Relaxed structures from a DFT study of interstitial H in amorphous In-Ga-Zn oxide (In:Ga:Zn = 3:1:2)

They can include metastable forms and reference structures, such as a clean host or a free molecule. Learned potentials proposed many of the starting structures, and made any amorphous part.

A periodic cell (Ga12HIn36O96Zn24, charge +1), relaxed in r2SCAN:
169
Lattice="13.0138 0 0 0 13.0138 0 0 0 13.0138" pbc="T T T"
O 2.151 0.725 0.111
O 12.323 2.792 0.082
In 8.575 4.386 0.273
O 10.794 0.149 0.397
O 3.332 3.204 0.354
In 5.332 4.277 0.428
O 4.756 9.638 0.416
O 7.599 13.011 0.532
O 1.973 8.172 0.586
Zn 10.048 9.073 0.608
O 4.669 12.9 0.558
In 1.44 10.118 0.922
Zn 12.193 12.057 1.164
O 6.959 3.137 1.262
In 1.125 6.422 1.301
O 9.502 10.786 1.29
Ga 9.277 12.638 1.252
O 12.437 5.122 1.405
Zn 10.768 6.11 1.504
O 7.314 8.357 1.721
Zn 2.845 12.914 1.702
O 4.619 7.185 1.759
Ga 12.386 3.292 1.857
Zn 6.141 12.75 1.887
O 12.626 10.314 2.087
O 9.037 5.302 2.152
O 10.237 7.843 2.222
In 2.746 3.312 2.332
In 5.361 9.073 2.254
O 2.683 11.097 2.303
Zn 8.152 10.129 2.386
O 4.806 4.326 2.589
O 2.437 5.394 2.589
O 10.852 2.801 2.732
O 6.408 10.974 2.699
O 12.719 0.005 2.793
O 0.823 2.796 2.802
O 9.244 0.196 3.014
O 3.196 1.309 2.977
O 0.335 7.167 3.093
In 11.977 8.662 3.091
Ga 4.444 6.085 3.208
In 8.293 7.256 3.202
In 6.25 3.013 3.303
O 6.15 0.862 3.472
In 11.078 0.943 3.72
In 9.676 4.128 3.848
Zn 1.155 1.153 3.871
Zn 12.926 11.48 4.043
O 4.578 9.361 4.137
O 6.148 6.698 4.223
O 8.296 9.288 4.159
O 7.988 3.034 4.34
In 2.805 10.603 4.38
In 1.48 6.112 4.463
O 0.793 9.74 4.508
In 4.305 0.795 4.725
In 8.027 0.844 4.664
O 8.88 5.978 4.723
O 3.523 6.525 4.757
In 6.359 10.625 4.802
O 1.618 12.288 4.887
O 4.917 2.812 5.123
O 11.32 4.742 5.077
O 11.214 8.632 5.073
O 11.184 11.793 5.053
O 12.588 1.484 5.183
O 1.409 4.316 5.439
In 9.727 10.308 5.367
O 4.595 11.812 5.371
O 8.01 11.741 5.505
O 9.826 1.492 5.635
O 2.478 1.619 5.597
Zn 7.135 5.808 5.641
Zn 3.099 3.474 5.744
In 4.726 7.92 5.735
Ga 12.914 8.901 5.846
In 12.615 3.396 6.053
O 0.859 7.332 6.134
In 10.248 6.216 6.246
O 6.834 0.99 6.431
O 3.175 9.599 6.368
Ga 1.655 0.245 6.514
O 6.258 9.282 6.452
In 11.259 0.257 6.658
H 2.424 9.184 6.81
O 6.623 4.558 6.976
In 5.827 2.644 7.101
O 8.136 6.804 7.19
O 9.318 9.465 7.243
Zn 9.605 2.567 7.326
Ga 7.694 8.575 7.407
O 0.12 12.784 7.429
O 3.753 4.068 7.463
O 9.853 4.522 7.479
O 12.59 9.6 7.479
In 4.217 11.178 7.509
In 7.64 12.425 7.509
O 11.595 2.162 7.749
Ga 0.317 6.504 7.666
O 4.675 7.212 7.709
O 3.018 12.816 7.672
O 0.018 4.659 7.829
O 11.506 6.921 7.753
Zn 5.05 5.392 7.922
O 9.637 12.556 7.894
Zn 10.937 8.804 8.172
O 1.42 2.203 8.471
O 5.969 11.749 8.534
In 2.037 4.228 8.639
In 8.016 4.993 8.608
O 8.18 2.779 8.697
In 0.186 11.151 8.657
O 5 1.844 8.825
O 1.725 6.45 8.885
Zn 3.052 1.265 9.024
Zn 3.371 7.6 8.995
In 11.2 4.885 9.099
O 3.815 9.745 9.119
Ga 12.753 1.976 9.232
O 7.275 8.905 9.188
O 6.05 4.903 9.623
O 1.812 11.443 9.793
Zn 10.087 12.296 9.77
Zn 5.449 0.178 9.924
O 11.639 11.233 9.941
O 9.408 5.658 9.988
O 10.605 8.674 10.045
Zn 5.008 3.256 10.191
In 5.593 9.56 10.153
O 10.118 1.119 10.305
Ga 8.504 1.979 10.314
O 12.016 3.354 10.329
O 3.092 3.712 10.324
O 0.69 9.002 10.37
In 8.756 9.4 10.496
Ga 2.385 9.807 10.53
O 12.964 0.789 10.642
O 12.219 6.132 10.562
O 7.152 0.763 10.703
O 3.595 0.564 10.82
Zn 0.996 7.086 10.791
O 3.024 7.997 10.868
O 8.919 11.317 10.986
Zn 5.857 6.073 11.074
In 10.405 6.981 11.335
O 5.702 11.313 11.296
In 12.094 9.848 11.378
O 5.824 7.961 11.527
In 1.518 12.654 11.479
Zn 7.444 12.157 11.763
In 11.361 1.456 11.885
O 5.373 2.539 12.019
O 8.666 2.75 12.013
Zn 2.716 4.531 11.966
In 12.357 4.616 12.093
O 2.75 10.793 12.15
O 8.832 8.227 12.221
O 1.212 5.667 12.3
O 4.277 5.688 12.282
Ga 3.78 1.496 12.476
O 0.164 11.296 12.629
Zn 7.071 1.775 12.74
O 10.381 5.371 12.705
O 6.968 5.604 12.735
O 11.59 8.354 12.705
Ga 4.466 11.271 12.682
In 3.912 7.739 12.782
Zn 7.175 7.565 12.972

A periodic cell (Ga12HIn36O96Zn24, charge +1), relaxed in HSE06:
169
Lattice="13.0138 0 0 0 13.0138 0 0 0 13.0138" pbc="T T T"
Zn 7.247 7.493 0.046
O 2.172 0.727 0.075
O 12.272 2.789 0.068
In 8.584 4.339 0.319
O 10.809 0.123 0.405
O 3.345 3.191 0.357
In 5.33 4.247 0.446
O 1.992 8.14 0.545
O 4.721 9.639 0.466
O 4.687 12.884 0.54
O 7.606 12.972 0.509
Zn 10.092 9.075 0.607
In 1.461 10.089 0.888
Zn 12.185 11.997 1.176
Ga 9.28 12.624 1.236
O 6.942 3.101 1.272
In 1.132 6.41 1.286
O 9.534 10.779 1.312
O 12.444 5.117 1.377
Zn 10.774 6.107 1.492
Zn 2.864 12.91 1.669
Ga 12.38 3.293 1.838
O 4.648 7.188 1.789
O 7.346 8.337 1.783
Zn 6.163 12.738 1.88
O 12.659 10.257 2.058
O 9.062 5.297 2.17
O 10.283 7.843 2.232
In 2.736 3.31 2.314
In 5.4 9.067 2.267
O 2.647 11.1 2.286
Zn 8.183 10.13 2.411
O 4.81 4.327 2.607
O 2.419 5.37 2.565
O 0.823 2.76 2.736
O 10.859 2.825 2.739
O 6.439 10.967 2.711
O 12.686 12.989 2.805
O 9.253 0.216 2.992
O 3.193 1.313 2.951
O 0.348 7.155 3.076
In 12.012 8.658 3.119
Ga 4.479 6.09 3.234
In 8.377 7.289 3.239
In 6.241 3.002 3.303
O 6.151 0.865 3.467
In 11.077 0.966 3.697
Zn 1.134 1.153 3.854
In 9.671 4.131 3.859
O 4.588 9.393 4.122
Zn 12.914 11.484 4.074
O 8.345 9.29 4.176
O 7.986 3.04 4.306
O 6.109 6.709 4.279
In 2.798 10.603 4.345
In 1.482 6.107 4.448
O 0.785 9.746 4.53
In 8.045 0.86 4.634
In 4.285 0.807 4.683
O 8.872 5.987 4.743
O 3.492 6.571 4.723
In 6.354 10.65 4.807
O 1.631 12.288 4.861
O 4.909 2.794 5.133
O 11.278 4.731 5.112
O 11.23 8.666 5.079
O 11.176 11.779 5.087
O 12.575 1.506 5.162
O 1.372 4.301 5.384
In 9.726 10.31 5.398
O 4.612 11.856 5.351
O 8.008 11.757 5.487
O 9.838 1.506 5.61
O 2.472 1.612 5.578
Zn 7.126 5.84 5.675
In 4.712 7.944 5.715
Zn 3.063 3.464 5.775
Ga 12.916 8.898 5.87
In 12.601 3.404 6.05
O 0.834 7.31 6.126
In 10.212 6.192 6.284
O 3.187 9.649 6.315
O 6.969 1.082 6.437
O 6.261 9.291 6.426
Ga 1.669 0.23 6.482
In 11.256 0.282 6.631
H 2.434 9.286 6.785
O 6.609 4.561 6.998
In 5.843 2.649 7.066
O 8.115 6.817 7.221
Zn 9.589 2.553 7.335
O 9.29 9.47 7.261
Ga 7.657 8.591 7.444
O 0.116 12.791 7.373
O 3.68 4.154 7.453
O 9.828 4.514 7.5
O 12.638 9.555 7.533
In 4.261 11.223 7.477
In 7.685 12.466 7.475
O 11.599 2.17 7.74
Ga 0.293 6.516 7.668
O 11.483 6.922 7.748
O 4.629 7.227 7.674
O 2.987 12.802 7.673
O 0.022 4.676 7.838
Zn 5.035 5.413 7.932
O 9.668 12.567 7.887
Zn 10.916 8.813 8.188
O 5.982 11.906 8.441
O 1.409 2.23 8.495
In 7.994 4.978 8.631
In 0.172 11.199 8.611
In 2.013 4.248 8.661
O 4.978 1.907 8.777
O 8.211 2.786 8.752
O 1.681 6.508 8.928
Zn 3.285 7.676 8.912
Zn 3.041 1.267 9.001
O 3.803 9.83 9.013
In 11.168 4.872 9.101
Ga 12.743 1.992 9.237
O 7.178 8.929 9.211
O 6.038 4.931 9.631
O 1.739 11.43 9.817
Zn 10.084 12.248 9.772
Zn 5.464 0.233 9.86
O 11.656 11.185 9.916
O 9.388 5.659 9.984
O 10.541 8.674 10.052
Zn 4.983 3.281 10.179
In 5.43 9.359 10.242
O 10.113 1.073 10.34
Ga 8.519 1.958 10.35
O 11.996 3.36 10.317
O 3.078 3.76 10.325
O 0.807 8.92 10.515
In 8.672 9.364 10.52
Ga 2.432 9.851 10.525
O 12.96 0.79 10.637
O 12.151 6.104 10.564
O 7.138 0.766 10.728
O 3.62 0.575 10.784
Zn 0.877 7.023 10.805
O 3.416 8.221 10.824
O 8.906 11.276 10.974
Zn 5.896 6.035 11.139
In 10.366 6.978 11.334
In 12.131 9.816 11.345
O 5.699 11.184 11.274
In 1.501 12.647 11.487
O 5.94 7.895 11.647
Zn 7.404 12.11 11.715
In 11.366 1.408 11.895
O 5.367 2.549 12.008
O 8.675 2.727 12.047
Zn 2.72 4.53 11.993
In 12.31 4.601 12.091
O 2.761 10.831 12.148
O 1.18 5.649 12.273
O 4.278 5.681 12.323
O 8.848 8.221 12.25
Ga 3.795 1.486 12.444
O 0.169 11.269 12.619
Zn 7.063 1.75 12.732
O 10.354 5.365 12.705
O 11.598 8.342 12.663
Ga 4.49 11.253 12.668
O 6.983 5.541 12.794
In 3.959 7.725 12.825

A periodic cell (Ga12In36O96Zn24), relaxed in r2SCAN:
168
Lattice="13.0138 0 0 0 13.0138 0 0 0 13.0138" pbc="T T T"
O 2.17 0.715 0.129
O 12.314 2.785 0.081
In 8.59 4.389 0.257
O 10.792 0.134 0.39
O 3.345 3.196 0.357
In 5.345 4.278 0.433
O 4.763 9.633 0.424
O 7.611 0.003 0.53
O 1.976 8.168 0.614
Zn 10.083 9.064 0.622
O 4.683 12.89 0.574
In 1.438 10.111 0.96
Zn 12.178 12.03 1.17
O 6.99 3.152 1.257
In 1.143 6.404 1.315
O 9.5 10.776 1.284
Ga 9.281 12.626 1.259
O 12.451 5.102 1.405
Zn 10.797 6.102 1.502
O 7.333 8.361 1.699
Zn 2.861 12.89 1.719
O 4.631 7.173 1.761
Ga 12.401 3.273 1.859
Zn 6.16 12.74 1.901
O 9.08 5.273 2.142
O 12.588 10.271 2.059
O 10.272 7.83 2.224
In 2.764 3.302 2.343
In 5.378 9.063 2.257
Zn 8.174 10.101 2.404
O 2.669 11.089 2.353
O 4.81 4.301 2.587
O 2.439 5.366 2.594
O 10.87 2.78 2.737
O 6.432 10.964 2.703
O 0.838 2.757 2.791
O 12.707 12.99 2.796
O 9.257 0.181 3.019
O 3.218 1.3 2.977
O 0.363 7.134 3.112
In 12.012 8.633 3.144
Ga 4.615 6.09 3.243
In 8.298 7.19 3.157
In 6.294 3.04 3.312
O 6.187 0.887 3.459
In 11.088 0.932 3.739
Zn 1.174 1.126 3.874
In 9.712 4.118 3.857
O 6.352 6.455 3.998
O 4.604 9.328 4.14
Zn 12.919 11.469 4.058
O 8.313 9.24 4.16
O 8.027 3.018 4.354
In 1.574 6.095 4.454
O 0.759 9.719 4.463
In 2.811 10.601 4.46
In 4.337 0.803 4.718
In 8.04 0.819 4.672
O 8.962 5.975 4.723
O 3.64 6.533 4.771
In 6.348 10.585 4.81
O 1.59 12.292 4.897
O 4.956 2.807 5.142
O 11.376 4.709 5.07
O 11.253 8.563 5.13
O 11.178 11.763 5.068
O 12.611 1.461 5.195
O 4.632 11.845 5.332
O 1.46 4.302 5.44
In 9.739 10.257 5.369
O 8.01 11.704 5.501
O 9.849 1.464 5.637
O 2.494 1.61 5.596
Zn 7.172 5.809 5.613
Zn 3.14 3.453 5.763
In 4.411 8.114 5.929
Ga 13.006 8.884 5.874
In 12.666 3.374 6.052
O 0.872 7.269 6.112
In 10.338 6.229 6.206
O 3.073 9.694 6.399
Ga 1.658 0.244 6.523
O 6.872 0.975 6.45
O 6.227 9.25 6.46
In 11.266 0.223 6.68
O 6.631 4.564 6.961
In 5.878 2.636 7.118
O 8.126 6.791 7.175
O 9.296 9.444 7.245
Zn 9.634 2.577 7.309
Ga 7.666 8.55 7.395
O 3.768 4.071 7.48
O 9.879 4.535 7.456
O 12.553 9.603 7.461
In 4.143 11.129 7.492
In 7.62 12.364 7.505
O 0.13 12.761 7.452
Ga 0.347 6.481 7.662
O 3.032 12.834 7.675
O 11.606 2.141 7.752
O 0.04 4.637 7.827
O 11.537 6.901 7.774
O 4.666 7.22 7.794
Zn 5.069 5.402 7.906
O 9.62 12.53 7.892
Zn 10.927 8.785 8.15
O 1.428 2.198 8.481
O 5.93 11.706 8.527
In 8.036 5.011 8.58
In 0.243 11.092 8.648
O 8.197 2.791 8.678
In 2.056 4.219 8.654
O 5.02 1.842 8.831
O 1.727 6.431 8.902
Zn 3.066 1.257 9.034
Zn 3.324 7.636 9.03
In 11.213 4.894 9.089
Ga 12.758 1.97 9.24
O 7.288 8.888 9.189
O 3.808 9.727 9.185
O 6.071 4.9 9.619
O 1.833 11.459 9.815
Zn 10.109 12.286 9.755
Zn 5.451 0.158 9.911
O 11.682 11.257 9.932
O 9.422 5.668 9.976
O 10.619 8.682 10.029
In 5.617 9.585 10.138
Zn 5.027 3.255 10.194
O 10.125 1.113 10.292
Ga 8.51 1.975 10.292
O 12.016 3.36 10.323
O 3.108 3.694 10.338
O 0.688 9.028 10.334
In 8.77 9.397 10.489
O 12.236 6.133 10.566
Ga 2.39 9.814 10.562
O 7.163 0.757 10.679
O 12.975 0.811 10.669
O 3.611 0.563 10.831
Zn 0.997 7.099 10.804
O 2.965 7.977 10.92
O 8.93 11.316 10.973
Zn 5.863 6.077 11.063
In 10.422 6.988 11.326
O 5.72 11.318 11.31
In 12.101 9.865 11.37
O 5.814 7.967 11.516
In 1.517 12.658 11.498
Zn 7.463 12.166 11.759
In 11.348 1.452 11.886
O 5.393 2.534 12.028
O 8.682 2.746 11.996
Zn 2.727 4.526 11.974
In 12.367 4.61 12.092
O 8.85 8.229 12.215
O 2.754 10.795 12.179
O 1.22 5.654 12.311
O 4.291 5.682 12.28
Ga 3.795 1.49 12.486
O 0.173 11.292 12.64
Zn 7.091 1.78 12.743
O 10.396 5.376 12.696
O 6.982 5.61 12.728
O 11.604 8.355 12.68
Ga 4.478 11.266 12.691
In 3.914 7.732 12.797
Zn 7.178 7.58 12.951

A periodic cell (Ga12HIn36O96Zn24, charge -1), relaxed in r2SCAN:
169
Lattice="13.0138 0 0 0 13.0138 0 0 0 13.0138" pbc="T T T"
O 2.125 0.743 0.11
O 12.184 2.843 0.05
O 3.295 3.149 0.266
In 8.58 4.445 0.26
O 10.789 0.108 0.4
In 5.346 4.252 0.365
O 4.614 9.652 0.48
O 7.627 12.989 0.474
O 1.913 8.141 0.597
O 4.628 12.906 0.593
In 1.312 10.041 0.979
Zn 10.712 9.314 1.112
O 7.033 3.207 1.231
In 1.08 6.407 1.308
Zn 12.136 11.984 1.282
Ga 9.264 12.642 1.291
O 12.414 5.135 1.401
O 9.516 10.803 1.364
Zn 10.802 6.199 1.53
O 7.37 8.302 1.645
O 4.614 7.154 1.735
Zn 2.826 12.914 1.682
Ga 12.345 3.318 1.827
Zn 6.167 12.79 1.877
O 12.402 10.019 2.08
In 2.689 3.214 2.237
O 9.144 5.278 2.167
In 5.423 9.021 2.201
O 2.52 11.121 2.287
O 4.66 4.098 2.448
O 10.358 7.849 2.437
Zn 8.188 10.022 2.409
O 2.409 5.309 2.476
O 6.43 10.965 2.607
O 0.77 2.663 2.686
O 10.846 2.869 2.763
O 12.627 12.86 2.911
O 9.248 0.275 3.007
O 3.115 1.247 3.026
Ga 4.584 5.91 3.073
In 8.293 7.086 3.099
O 0.399 7.121 3.171
In 6.381 3.318 3.334
O 6.205 0.991 3.401
O 6.432 5.697 3.577
In 11.069 1.024 3.704
In 12.06 8.554 3.66
Zn 1.175 1.097 3.888
In 9.729 4.196 3.966
O 4.582 9.329 4.066
O 8.095 9.195 4.207
In 2.895 10.727 4.31
Zn 12.836 11.477 4.337
O 8.061 3.044 4.42
In 1.651 6.012 4.375
O 0.731 9.706 4.533
O 3.712 6.425 4.634
In 4.445 0.9 4.686
In 8.019 0.866 4.68
In 6.316 10.629 4.721
O 8.869 6.006 4.783
O 1.568 12.27 4.943
O 12.619 1.506 5.135
O 11.402 4.869 5.096
O 5.057 2.875 5.194
O 11.105 11.654 5.232
O 4.569 11.868 5.226
O 1.497 4.217 5.321
O 7.995 11.742 5.35
O 10.858 8.457 5.378
Zn 7.025 5.837 5.494
In 9.592 10.18 5.513
O 9.88 1.56 5.579
H 6.259 7.326 5.644
O 2.616 1.587 5.666
Zn 3.212 3.458 5.792
In 4.466 8.005 5.811
In 12.645 3.421 5.978
O 1.218 7.232 6.117
In 10.277 6.513 6.242
Ga 1.159 9.08 6.197
O 2.956 9.618 6.26
Ga 1.757 0.236 6.55
O 6.859 0.852 6.474
In 11.232 0.293 6.634
O 5.884 9.603 6.58
O 6.666 4.65 6.966
In 6.095 2.629 7.155
Zn 9.662 2.666 7.303
O 8.318 7.034 7.274
Ga 7.324 8.597 7.333
O 9.904 4.645 7.419
O 8.635 9.971 7.439
O 0.13 12.874 7.37
O 3.749 4.136 7.494
Ga 0.549 6.308 7.523
O 0.099 9.623 7.545
In 4.26 11.013 7.454
In 7.677 12.1 7.469
O 11.61 2.187 7.732
O 4.544 7.227 7.75
O 3.029 12.65 7.726
O 0.162 4.519 7.767
O 11.794 6.819 7.774
O 9.608 12.726 7.834
Zn 5.077 5.433 7.903
O 1.477 2.096 8.526
In 8.071 5.157 8.537
O 8.16 2.852 8.622
O 5.937 11.7 8.595
In 2.099 4.119 8.712
Zn 12.111 8.483 8.708
In 0.154 11.349 8.673
O 5.05 1.862 8.807
Zn 3.13 1.158 9.024
In 11.265 4.977 9.038
O 1.739 6.352 8.954
Zn 3.332 7.598 9.095
Ga 12.762 2.003 9.224
O 6.984 8.609 9.153
O 3.748 9.728 9.196
O 6.082 4.955 9.614
Zn 10.01 12.364 9.681
In 8.793 9.363 9.836
Zn 5.516 0.175 9.893
O 10.713 8.702 9.922
O 11.587 11.324 9.943
O 1.723 11.466 9.891
O 9.459 5.637 9.977
Zn 5.069 3.28 10.171
In 5.591 9.647 10.199
O 10.104 1.173 10.272
Ga 8.489 2.046 10.257
O 12.093 3.443 10.262
O 0.533 8.992 10.305
O 3.144 3.619 10.383
Ga 2.296 9.808 10.535
O 8.619 11.276 10.461
O 12.16 6.228 10.593
O 7.179 0.813 10.731
O 12.924 0.809 10.656
O 3.64 0.515 10.829
Zn 0.97 7.048 10.82
O 2.835 7.987 10.931
Zn 5.854 6.133 11.062
In 10.28 7.085 11.331
In 11.973 9.917 11.383
O 5.68 11.338 11.388
In 1.456 12.656 11.549
O 5.658 8.003 11.568
O 8.653 8.328 11.695
Zn 7.495 12.117 11.7
In 11.299 1.44 11.891
O 5.416 2.536 12.013
O 8.709 2.807 11.968
Zn 2.686 4.52 11.964
In 12.269 4.67 12.064
O 2.66 10.779 12.185
O 1.168 5.622 12.303
O 4.253 5.67 12.26
Ga 3.789 1.493 12.43
Zn 7.136 1.794 12.721
O 10.352 5.491 12.724
O 6.976 5.667 12.709
O 11.505 8.393 12.672
O 0.069 11.27 12.709
Ga 4.391 11.275 12.712
In 3.863 7.723 12.796
Zn 7.259 7.695 12.79

A periodic cell (Ga12HIn36O96Zn24, charge -1), relaxed in HSE06:
169
Lattice="13.0138 0 0 0 13.0138 0 0 0 13.0138" pbc="T T T"
O 12.128 2.87 0.034
O 2.155 0.713 0.073
O 3.303 3.116 0.27
In 8.569 4.443 0.272
O 10.8 0.097 0.422
In 5.333 4.219 0.382
O 4.601 9.629 0.482
O 7.634 12.998 0.482
O 1.899 8.126 0.601
O 4.641 12.878 0.58
In 1.316 10.026 0.986
Zn 10.717 9.312 1.125
O 7.02 3.208 1.244
In 1.072 6.392 1.312
Zn 12.125 11.952 1.311
Ga 9.265 12.641 1.297
O 12.404 5.142 1.389
O 9.53 10.811 1.407
Zn 10.787 6.195 1.517
O 7.355 8.288 1.676
Zn 2.849 12.903 1.665
Ga 12.338 3.328 1.808
O 4.608 7.158 1.754
Zn 6.176 12.785 1.878
O 12.416 9.993 2.087
In 2.683 3.209 2.229
O 9.136 5.283 2.167
In 5.411 9.023 2.205
O 2.513 11.111 2.287
O 10.367 7.844 2.442
Zn 8.174 10.02 2.408
O 4.651 4.1 2.459
O 2.384 5.285 2.462
O 0.768 2.626 2.609
O 6.421 10.954 2.609
O 10.861 2.889 2.775
O 12.598 12.851 2.935
O 9.264 0.3 3.001
O 3.103 1.244 3.016
Ga 4.614 5.912 3.085
In 8.309 7.098 3.113
O 0.404 7.105 3.177
In 6.378 3.326 3.339
O 6.2 0.998 3.398
O 6.44 5.673 3.592
In 11.072 1.05 3.709
In 12.072 8.531 3.667
Zn 1.154 1.09 3.863
In 9.722 4.203 3.957
O 4.588 9.342 4.066
O 8.106 9.2 4.21
In 2.909 10.73 4.308
O 8.071 3.042 4.391
In 1.669 6.003 4.366
Zn 12.827 11.471 4.36
O 0.717 9.696 4.546
O 3.709 6.448 4.613
In 4.437 0.903 4.659
In 8.03 0.878 4.654
In 6.317 10.63 4.721
O 8.874 6.013 4.779
O 1.577 12.258 4.917
O 12.624 1.523 5.127
O 11.373 4.853 5.108
O 5.054 2.861 5.197
O 1.484 4.188 5.25
O 4.576 11.881 5.207
O 11.102 11.63 5.274
O 7.987 11.754 5.316
O 10.851 8.44 5.364
Zn 7.037 5.863 5.517
In 9.591 10.171 5.501
O 9.894 1.548 5.575
H 6.241 7.358 5.576
O 2.635 1.564 5.675
Zn 3.189 3.439 5.81
In 4.478 8.008 5.809
In 12.646 3.429 5.958
O 1.225 7.218 6.11
In 10.265 6.509 6.242
Ga 1.179 9.064 6.191
O 2.97 9.619 6.247
Ga 1.767 0.205 6.52
O 6.933 0.897 6.462
In 11.228 0.287 6.639
O 5.89 9.612 6.581
O 6.662 4.647 6.973
In 6.111 2.633 7.118
Zn 9.68 2.667 7.317
O 8.265 7.041 7.256
O 0.137 12.843 7.328
O 9.899 4.662 7.427
Ga 7.346 8.645 7.361
O 8.643 10.007 7.404
In 7.702 12.13 7.416
O 3.673 4.218 7.472
Ga 0.539 6.315 7.515
In 4.292 11.014 7.461
O 0.15 9.59 7.57
O 11.617 2.168 7.735
O 0.169 4.526 7.732
O 4.545 7.242 7.75
O 3.01 12.609 7.719
O 11.786 6.823 7.764
Zn 5.065 5.434 7.903
O 9.611 12.744 7.858
In 8.065 5.15 8.541
O 5.962 11.783 8.527
O 1.469 2.106 8.556
O 8.192 2.869 8.647
In 0.201 11.339 8.641
O 5.035 1.909 8.75
In 2.071 4.125 8.723
Zn 12.067 8.5 8.695
Zn 3.117 1.138 9.001
In 11.255 5.007 9.033
O 1.704 6.367 8.957
Zn 3.288 7.598 9.064
Ga 12.754 2.022 9.24
O 7.007 8.714 9.177
O 3.75 9.737 9.197
O 6.077 4.96 9.607
Zn 10.049 12.373 9.693
Zn 5.54 0.23 9.824
O 10.683 8.725 9.92
O 11.646 11.333 9.913
O 1.718 11.465 9.911
O 9.454 5.668 9.955
In 8.774 9.405 9.954
Zn 5.046 3.282 10.156
O 12.117 3.495 10.23
O 10.122 1.187 10.311
Ga 8.505 2.051 10.272
O 0.541 8.991 10.332
In 5.527 9.55 10.258
O 3.136 3.666 10.377
Ga 2.293 9.805 10.548
O 12.139 6.245 10.597
O 7.191 0.81 10.713
O 12.932 0.839 10.686
O 8.788 11.278 10.658
O 3.696 0.525 10.791
Zn 0.963 7.053 10.829
O 2.862 7.995 10.931
Zn 5.839 6.076 11.1
In 10.275 7.093 11.326
In 11.976 9.934 11.363
O 5.705 11.257 11.391
O 5.649 7.949 11.598
In 1.424 12.631 11.56
O 8.633 8.284 11.726
Zn 7.472 12.122 11.69
In 11.315 1.404 11.923
O 5.416 2.536 12.005
O 8.677 2.826 11.973
Zn 2.677 4.503 11.991
In 12.246 4.682 12.048
O 2.668 10.772 12.186
O 1.148 5.612 12.302
O 4.242 5.649 12.309
Ga 3.803 1.472 12.403
O 11.471 8.435 12.644
Zn 7.136 1.798 12.723
O 10.331 5.495 12.713
O 6.96 5.638 12.733
O 0.074 11.256 12.725
Ga 4.403 11.252 12.701
In 3.848 7.699 12.817
Zn 7.245 7.653 12.828
